Relaxed structures from a DFT study of interstitial H near the interface of pseudomorphic Si0.5Ge0.5 on Si(001)

They can include metastable forms and reference structures, such as a clean host or a free molecule. Learned potentials proposed many of the starting structures, and made any amorphous part.

A periodic cell (Ge60HSi180, charge -1), relaxed in HSE06:
241
Lattice="12.174 0 0 0 12.174 0 0 0 33.1968" pbc="T T T"
Ge 7.91 0.593 0.686
Si 11.593 1.815 0.671
Si 3.046 3.018 0.73
Si 6.673 4.263 0.667
Ge 10.345 5.469 0.663
Ge 1.835 6.666 0.713
Si 5.466 7.965 0.685
Ge 9.117 9.161 0.699
Ge 0.63 10.308 0.698
Si 4.27 11.57 0.724
Ge 6.074 6.108 2.049
Ge 0.026 0.018 2.109
Si 3.653 1.204 2.109
Ge 7.249 2.45 2.105
Ge 10.997 3.625 2.096
Si 2.414 4.811 2.109
Ge 9.787 7.315 2.128
Si 1.229 8.492 2.123
Si 4.894 9.762 2.093
Si 8.478 10.959 2.124
Si 1.865 0.613 3.512
Si 5.443 1.787 3.515
Ge 9.126 3.039 3.519
Si 0.627 4.255 3.518
Ge 4.229 5.472 3.497
Ge 7.898 6.728 3.525
Si 11.638 7.875 3.517
Ge 3.058 9.148 3.506
Si 6.681 10.361 3.508
Ge 10.317 11.554 3.506
Ge 1.223 2.425 4.942
Ge 4.861 3.615 4.941
Si 0.024 6.061 4.885
Si 3.646 7.303 4.898
Si 7.283 8.562 4.893
Ge 10.993 9.697 4.904
Si 2.467 11.004 4.902
Si 6.079 12.169 4.897
Ge 9.721 1.209 4.991
Ge 8.495 4.87 4.964
Si 7.844 0.614 6.326
Ge 10.394 5.474 6.346
Ge 1.843 6.657 6.311
Ge 5.472 7.901 6.288
Ge 9.119 9.087 6.32
Ge 0.645 10.419 6.332
Si 4.265 11.596 6.274
Si 11.574 1.812 6.374
Si 3.035 3.053 6.364
Si 6.684 4.214 6.353
Ge 3.656 1.212 7.744
Si 7.259 2.41 7.716
Si 10.991 3.622 7.724
Si 2.462 4.846 7.747
Ge 1.201 8.521 7.736
Ge 4.85 9.777 7.698
Ge 8.548 10.986 7.722
Si 0.006 0.038 7.784
Ge 6.08 6.047 7.751
Si 9.717 7.275 7.756
Si 5.482 1.863 9.146
Ge 9.126 3.01 9.076
Si 4.244 5.437 9.15
Si 7.919 6.69 9.122
Si 10.38 11.547 9.139
Si 1.817 0.618 9.16
Ge 0.628 4.234 9.157
Ge 11.523 7.9 9.181
Ge 3.033 9.15 9.179
Ge 6.698 10.368 9.151
Si 4.83 3.636 10.536
Ge 8.512 4.866 10.515
Si 2.399 10.998 10.536
Ge 6.106 0.062 10.579
Ge 9.736 1.178 10.552
Si 1.264 2.411 10.572
Si 0.034 6.073 10.561
Ge 3.66 7.258 10.579
Ge 7.312 8.494 10.564
Si 10.913 9.753 10.552
Ge 10.368 5.49 11.944
Ge 0.583 10.362 11.937
Si 7.935 0.617 12.013
Ge 11.603 1.802 11.973
Si 3.049 3.043 11.958
Ge 6.664 4.215 11.955
Si 1.821 6.63 11.965
Si 5.49 7.878 11.969
Si 9.123 9.186 11.957
Ge 4.211 11.601 11.954
Ge 1.219 8.478 13.337
Ge 4.886 9.722 13.342
Si 3.643 1.257 13.357
Si 7.33 2.419 13.382
Ge 10.951 3.652 13.41
Si 2.429 4.84 13.36
Ge 6.055 6.072 13.413
Ge 9.691 7.343 13.362
Si 8.559 10.978 13.36
Si 12.155 12.148 13.391
Ge 1.824 0.612 14.75
Ge 5.477 1.828 14.782
Si 9.096 3.059 14.785
Si 0.631 4.271 14.759
Si 4.206 5.44 14.79
Si 7.907 6.663 14.788
Ge 11.543 7.944 14.802
Ge 3.062 9.072 14.797
Ge 6.733 10.373 14.774
Si 10.353 11.554 14.762
Si 6.083 0 16.2
Ge 9.711 1.21 16.169
Ge 1.207 2.465 16.194
Si 4.865 3.671 16.181
Si 8.511 4.866 16.163
Ge 0.007 6.064 16.198
Si 3.651 7.236 16.192
Ge 7.32 8.488 16.198
Si 10.943 9.779 16.187
Ge 2.443 10.946 16.211
Si 6.698 4.262 17.536
Si 7.878 0.593 17.581
Si 11.546 1.823 17.586
Si 3.068 3.055 17.566
Si 10.316 5.448 17.563
Si 1.845 6.694 17.588
Si 5.449 7.88 17.559
Si 9.159 9.146 17.575
Si 0.575 10.351 17.576
Si 4.289 11.567 17.587
Si 3.636 1.226 18.924
Si 7.285 2.433 18.921
Si 10.933 3.643 18.942
Si 2.444 4.865 18.94
Si 6.088 6.073 18.92
Si 9.744 7.296 18.913
Si 1.205 8.523 18.928
Si 4.849 9.704 18.918
Si 8.5 10.951 18.943
Si 12.158 12.17 18.944
Si 1.821 0.602 20.288
Si 5.439 1.882 20.263
Si 9.109 3.021 20.293
Si 0.605 4.251 20.283
Si 4.264 5.489 20.296
Si 7.919 6.68 20.278
Si 11.561 7.896 20.286
Si 3.023 9.147 20.29
Si 6.686 10.264 20.26
Si 10.327 11.559 20.295
H 7.679 0.518 20.452
Si 6.355 0.084 21.438
Si 1.226 2.433 21.646
Si 8.527 4.858 21.639
Si 0.004 6.077 21.646
Si 3.651 7.319 21.64
Si 7.302 8.486 21.65
Si 10.962 9.733 21.639
Si 9.722 1.205 21.654
Si 4.857 3.67 21.658
Si 2.474 10.978 21.666
Si 4.391 11.608 22.902
Si 11.568 1.822 22.99
Si 3.046 3.037 23.012
Si 6.701 4.256 23.005
Si 10.349 5.471 23.003
Si 1.831 6.694 23.001
Si 5.473 7.913 23.013
Si 9.131 9.128 22.999
Si 0.624 10.352 22.989
Si 7.946 0.614 23.065
Si 3.673 1.183 24.325
Si 4.867 9.776 24.323
Si 0.008 -0.001 24.354
Si 7.306 2.439 24.387
Si 10.964 3.645 24.359
Si 2.436 4.866 24.363
Si 6.086 6.082 24.363
Si 9.743 7.302 24.358
Si 1.222 8.526 24.355
Si 8.528 10.943 24.385
Si 1.844 0.61 25.699
Si 5.467 1.822 25.714
Si 9.14 3.047 25.727
Si 0.609 4.263 25.721
Si 4.262 5.471 25.722
Si 7.916 6.691 25.719
Si 11.571 7.914 25.717
Si 3.06 9.136 25.697
Si 6.686 10.335 25.714
Si 10.362 11.557 25.723
Si 9.746 1.212 27.078
Si 1.225 2.431 27.068
Si 4.869 3.644 27.079
Si 8.529 4.869 27.084
Si 0.003 6.09 27.081
Si 3.652 7.308 27.065
Si 7.302 8.516 27.076
Si 10.966 9.736 27.084
Si 2.442 10.957 27.061
Si 6.089 12.169 27.067
Si 7.912 0.604 28.43
Si 11.576 1.825 28.432
Si 3.044 3.043 28.436
Si 6.699 4.251 28.436
Si 10.353 5.479 28.443
Si 1.832 6.7 28.435
Si 5.476 7.9 28.429
Si 9.129 9.129 28.435
Si 0.624 10.35 28.43
Si 4.263 11.562 28.427
Si 0.018 0.001 29.792
Si 3.653 1.213 29.79
Si 7.303 2.423 29.798
Si 10.965 3.647 29.795
Si 2.441 4.872 29.793
Si 6.081 6.076 29.792
Si 9.733 7.304 29.797
Si 1.226 8.53 29.793
Si 4.871 9.731 29.779
Si 8.522 10.958 29.794
Si 9.134 3.033 31.149
Si 11.566 7.918 31.14
Si 6.686 10.345 31.143
Si 10.36 11.57 31.139
Si 1.842 0.602 31.165
Si 5.468 1.823 31.159
Si 0.623 4.251 31.151
Si 4.262 5.475 31.165
Si 7.9 6.692 31.152
Si 3.055 9.13 31.152
Si 9.771 1.217 32.51
Si 1.241 2.431 32.526
Si 4.847 3.642 32.532
Si 8.486 4.85 32.496
Si 0.008 6.089 32.478
Si 3.673 7.315 32.516
Si 7.279 8.52 32.505
Si 10.958 9.745 32.49
Si 2.478 10.954 32.523
Si 6.057 12.16 32.506

A periodic cell (Ge60HSi180, net moment 1 μB), relaxed in HSE06:
241
Lattice="12.174 0 0 0 12.174 0 0 0 33.1968" pbc="T T T"
Ge 7.913 0.594 0.688
Si 11.596 1.816 0.672
Si 3.048 3.018 0.731
Si 6.676 4.264 0.668
Ge 10.348 5.469 0.665
Ge 1.838 6.667 0.715
Si 5.468 7.965 0.686
Ge 9.12 9.161 0.7
Ge 0.632 10.308 0.7
Si 4.272 11.57 0.725
Ge 6.077 6.108 2.049
Ge 0.028 0.019 2.11
Si 3.655 1.204 2.11
Ge 7.251 2.451 2.106
Ge 11 3.625 2.097
Si 2.416 4.811 2.11
Ge 9.79 7.315 2.128
Si 1.232 8.493 2.123
Si 4.897 9.762 2.094
Si 8.481 10.96 2.125
Si 1.867 0.613 3.512
Si 5.445 1.787 3.515
Ge 9.129 3.04 3.519
Si 0.629 4.255 3.518
Ge 4.232 5.472 3.496
Ge 7.9 6.728 3.524
Si 11.641 7.876 3.516
Ge 3.06 9.149 3.506
Si 6.683 10.362 3.508
Ge 10.319 11.555 3.506
Ge 1.225 2.425 4.941
Ge 4.862 3.615 4.94
Si 0.026 6.061 4.884
Si 3.648 7.303 4.897
Si 7.285 8.563 4.892
Ge 10.995 9.697 4.903
Si 2.469 11.004 4.901
Si 6.08 12.169 4.896
Ge 9.723 1.209 4.99
Ge 8.497 4.871 4.963
Si 7.846 0.614 6.324
Ge 10.396 5.475 6.344
Ge 1.845 6.657 6.309
Ge 5.474 7.901 6.286
Ge 9.121 9.087 6.318
Ge 0.647 10.42 6.331
Si 4.267 11.596 6.272
Si 11.576 1.813 6.372
Si 3.037 3.053 6.363
Si 6.686 4.215 6.351
Ge 3.657 1.212 7.741
Si 7.26 2.41 7.713
Si 10.993 3.622 7.722
Si 2.464 4.846 7.744
Ge 6.082 6.048 7.749
Ge 1.202 8.521 7.733
Ge 4.851 9.777 7.695
Ge 8.55 10.986 7.718
Si 0.008 0.038 7.782
Si 9.719 7.276 7.754
Si 5.484 1.863 9.143
Ge 9.128 3.011 9.072
Si 4.245 5.438 9.147
Si 7.921 6.691 9.119
Ge 6.699 10.368 9.146
Si 10.382 11.546 9.135
Si 1.819 0.618 9.157
Ge 0.63 4.234 9.154
Ge 11.525 7.9 9.178
Ge 3.034 9.151 9.176
Ge 9.737 1.178 10.547
Si 4.832 3.636 10.532
Ge 8.514 4.866 10.511
Si 10.913 9.753 10.548
Si 2.4 10.998 10.533
Ge 6.108 0.062 10.574
Si 1.267 2.412 10.569
Si 0.035 6.072 10.558
Ge 3.661 7.259 10.576
Ge 7.313 8.495 10.56
Ge 6.666 4.216 11.95
Ge 10.37 5.488 11.94
Ge 0.583 10.362 11.933
Ge 4.213 11.602 11.948
Si 7.936 0.617 12.007
Ge 11.604 1.802 11.967
Si 3.051 3.044 11.955
Si 1.822 6.63 11.961
Si 5.491 7.879 11.964
Si 9.124 9.185 11.952
Ge 1.219 8.478 13.332
Ge 4.885 9.724 13.335
Si 3.645 1.257 13.351
Si 7.332 2.419 13.375
Ge 10.954 3.649 13.406
Si 2.431 4.841 13.357
Ge 6.056 6.072 13.407
Ge 9.691 7.341 13.355
Si 8.56 10.979 13.354
Si 12.154 12.149 13.386
Ge 1.825 0.612 14.742
Ge 5.479 1.828 14.774
Si 9.096 3.058 14.779
Si 0.634 4.271 14.755
Si 4.208 5.445 14.786
Si 7.908 6.662 14.781
Ge 11.543 7.942 14.797
Ge 3.062 9.071 14.79
Ge 6.734 10.375 14.766
Si 10.352 11.555 14.758
Si 6.081 0 16.192
Ge 9.713 1.211 16.166
Ge 1.211 2.463 16.188
Si 4.863 3.67 16.172
Si 8.516 4.866 16.157
Ge 0.008 6.063 16.192
Si 3.652 7.24 16.19
Ge 7.318 8.489 16.187
Si 10.945 9.78 16.18
Ge 2.439 10.946 16.201
Si 6.694 4.273 17.523
Si 7.875 0.592 17.577
Si 11.547 1.826 17.578
Si 3.071 3.059 17.562
Si 10.318 5.448 17.559
Si 1.846 6.692 17.581
Si 5.454 7.881 17.555
Si 9.162 9.134 17.562
Si 0.574 10.351 17.572
Si 4.287 11.566 17.574
Si 12.151 0 18.933
Si 3.637 1.219 18.913
Si 7.277 2.448 18.905
Si 10.932 3.64 18.936
Si 2.44 4.865 18.935
Si 6.088 6.076 18.918
Si 9.747 7.293 18.911
Si 1.206 8.521 18.92
Si 4.852 9.712 18.909
Si 8.507 10.934 18.925
Si 1.815 0.61 20.276
Si 5.439 1.876 20.262
Si 9.104 3.024 20.291
Si 0.601 4.255 20.279
Si 4.264 5.484 20.287
Si 7.92 6.682 20.272
Si 11.565 7.897 20.282
Si 3.031 9.133 20.278
Si 6.689 10.273 20.262
Si 10.324 11.561 20.293
H 7.476 0.496 20.587
Si 6.213 0.035 21.546
Si 1.222 2.436 21.64
Si 8.526 4.863 21.64
Si 0.005 6.079 21.645
Si 3.653 7.311 21.639
Si 10.962 9.733 21.635
Si 2.448 10.966 21.634
Si 9.735 1.212 21.664
Si 4.863 3.671 21.66
Si 7.312 8.49 21.65
Si 11.575 1.828 22.999
Si 3.042 3.049 23.005
Si 6.703 4.261 23.006
Si 10.351 5.472 23.001
Si 1.831 6.694 23
Si 5.481 7.904 23.004
Si 9.14 9.124 23.002
Si 0.618 10.35 22.995
Si 4.287 11.575 22.978
Si 7.942 0.61 23.061
Si 3.669 1.219 24.347
Si 4.888 9.746 24.344
Si 0.008 0 24.356
Si 7.309 2.444 24.382
Si 10.965 3.65 24.362
Si 2.437 4.872 24.365
Si 6.091 6.082 24.368
Si 9.747 7.299 24.362
Si 1.224 8.523 24.355
Si 8.535 10.938 24.383
Si 1.839 0.607 25.708
Si 5.481 1.827 25.724
Si 9.144 3.044 25.729
Si 0.613 4.265 25.723
Si 4.265 5.473 25.723
Si 7.921 6.691 25.722
Si 11.573 7.913 25.72
Si 3.054 9.137 25.704
Si 6.701 10.339 25.726
Si 10.363 11.561 25.727
Si 9.748 1.214 27.084
Si 1.229 2.436 27.072
Si 4.874 3.649 27.084
Si 8.531 4.867 27.086
Si 0.006 6.09 27.083
Si 3.658 7.307 27.068
Si 7.309 8.514 27.082
Si 10.967 9.736 27.085
Si 2.446 10.958 27.068
Si 6.093 12.171 27.076
Si 7.916 0.605 28.436
Si 11.58 1.824 28.435
Si 3.05 3.044 28.439
Si 6.703 4.253 28.442
Si 10.355 5.478 28.443
Si 1.835 6.702 28.436
Si 5.48 7.902 28.433
Si 9.134 9.13 28.44
Si 0.624 10.351 28.433
Si 4.267 11.563 28.433
Si 0.021 0.001 29.795
Si 3.656 1.215 29.794
Si 7.306 2.424 29.803
Si 10.969 3.648 29.797
Si 2.446 4.874 29.795
Si 6.085 6.077 29.795
Si 9.736 7.302 29.799
Si 1.228 8.53 29.795
Si 4.874 9.731 29.783
Si 8.525 10.958 29.799
Si 11.568 7.918 31.141
Si 6.69 10.345 31.147
Si 10.363 11.571 31.143
Si 1.844 0.603 31.167
Si 5.471 1.824 31.163
Si 9.139 3.033 31.151
Si 0.627 4.253 31.152
Si 4.266 5.476 31.168
Si 7.904 6.693 31.154
Si 3.057 9.131 31.154
Si 9.774 1.218 32.513
Si 1.244 2.433 32.527
Si 4.85 3.643 32.534
Si 8.49 4.85 32.497
Si 0.011 6.089 32.48
Si 3.675 7.316 32.518
Si 7.282 8.52 32.507
Si 10.961 9.745 32.492
Si 2.48 10.955 32.525
Si 6.06 12.16 32.509
